Relaxed structures: Fm-3m Li2O(111) on P42/mnm SnO2(101)

6 cells of Li2O(111) on 2 of SnO2(101), with [1-21] along [10-1]; the film is strained by +2.5% and −1.8% in the plane and +0.0% along its normal. The learned potential PET-MAD placed the film on the substrate, for up to three pairs of terminations. DFT then relaxed up to 6 Å on each side of the interface, with the rest of the substrate held and the rest of the film rigid, and the same atoms of each slab alone.

The strained slab of Fm-3m Li2O(111) alone (84 Li and 42 O atoms), relaxed in r2SCAN+rVV10:
126
Lattice="0 5.7317 0 -9.5039 0 0 0 0 30.24" pbc="T T F"
Li -9.104 1.897 6.606
Li -5.936 1.897 6.606
Li -2.769 1.897 6.606
Li -7.52 4.765 6.607
Li -4.353 4.763 6.607
Li -1.185 4.763 6.606
O -7.521 2.834 7.23
O -4.353 2.834 7.23
O -1.185 2.834 7.229
O -9.104 5.7 7.23
O -5.937 5.7 7.23
O -2.769 5.7 7.23
Li -7.521 0.918 7.894
Li -4.353 0.918 7.894
Li -1.184 0.918 7.893
Li -9.105 3.783 7.893
Li -5.937 3.781 7.893
Li -2.768 3.783 7.893
Li -7.521 2.816 9.208
Li -4.353 2.816 9.207
Li -1.185 2.815 9.207
Li -9.105 5.681 9.206
Li -5.937 5.681 9.206
Li -2.769 5.681 9.207
O -7.521 0.899 9.864
O -4.353 0.899 9.864
O -1.185 0.899 9.864
O -9.105 3.765 9.864
O -5.937 3.765 9.864
O -2.769 3.765 9.864
Li -9.106 1.849 10.521
Li -5.937 1.849 10.521
Li -2.77 1.85 10.521
Li -7.522 4.716 10.521
Li -4.354 4.716 10.521
Li -1.186 4.715 10.521
Li -7.522 0.88 11.828
Li -4.354 0.88 11.828
Li -1.186 0.88 11.828
Li -9.106 3.746 11.828
Li -5.938 3.746 11.828
Li -2.77 3.746 11.828
O -9.106 1.836 12.487
O -5.938 1.836 12.487
O -2.77 1.836 12.487
O -7.522 4.702 12.487
O -4.354 4.702 12.487
O -1.186 4.702 12.487
Li -7.522 2.791 13.146
Li -4.354 2.791 13.146
Li -1.186 2.791 13.146
Li -9.106 5.657 13.146
Li -5.938 5.657 13.146
Li -2.77 5.657 13.146
Li -9.106 1.836 14.464
Li -5.938 1.836 14.464
Li -2.77 1.836 14.464
Li -7.522 4.702 14.464
Li -4.354 4.702 14.464
Li -1.186 4.702 14.464
O -7.522 2.791 15.123
O -4.354 2.791 15.123
O -1.186 2.791 15.123
O -9.106 5.657 15.123
O -5.938 5.657 15.123
O -2.77 5.657 15.123
Li -7.522 0.88 15.782
Li -4.354 0.88 15.782
Li -1.186 0.88 15.782
Li -9.106 3.746 15.782
Li -5.938 3.746 15.782
Li -2.77 3.746 15.782
Li -7.522 2.791 17.1
Li -4.354 2.791 17.1
Li -1.186 2.791 17.1
Li -9.106 5.657 17.1
Li -5.938 5.657 17.1
Li -2.77 5.657 17.1
O -7.522 0.88 17.759
O -4.354 0.88 17.759
O -1.186 0.88 17.759
O -9.106 3.746 17.759
O -5.938 3.746 17.759
O -2.77 3.746 17.759
Li -9.106 1.836 18.418
Li -5.938 1.836 18.418
Li -2.77 1.836 18.418
Li -7.522 4.702 18.418
Li -4.354 4.702 18.418
Li -1.186 4.702 18.418
Li -7.521 0.867 19.72
Li -4.353 0.867 19.72
Li -1.185 0.867 19.72
Li -9.105 3.733 19.72
Li -5.937 3.733 19.72
Li -2.769 3.733 19.72
O -9.1 1.819 20.366
O -5.933 1.819 20.366
O -2.764 1.819 20.366
O -7.516 4.684 20.366
O -4.348 4.684 20.366
O -1.181 4.684 20.366
Li -7.521 2.769 21.022
Li -4.353 2.769 21.022
Li -1.185 2.769 21.022
Li -9.105 5.635 21.022
Li -5.937 5.635 21.022
Li -2.769 5.635 21.022
Li -9.102 1.797 22.33
Li -5.934 1.797 22.33
Li -2.766 1.797 22.33
Li -7.518 4.663 22.33
Li -4.35 4.663 22.33
Li -1.182 4.663 22.33
O -7.519 2.749 22.988
O -4.351 2.749 22.988
O -1.183 2.749 22.988
O -9.103 5.615 22.988
O -5.935 5.615 22.988
O -2.767 5.615 22.988
Li -7.52 0.821 23.613
Li -4.352 0.821 23.613
Li -1.184 0.821 23.613
Li -9.104 3.687 23.613
Li -5.936 3.687 23.613
Li -2.768 3.687 23.613
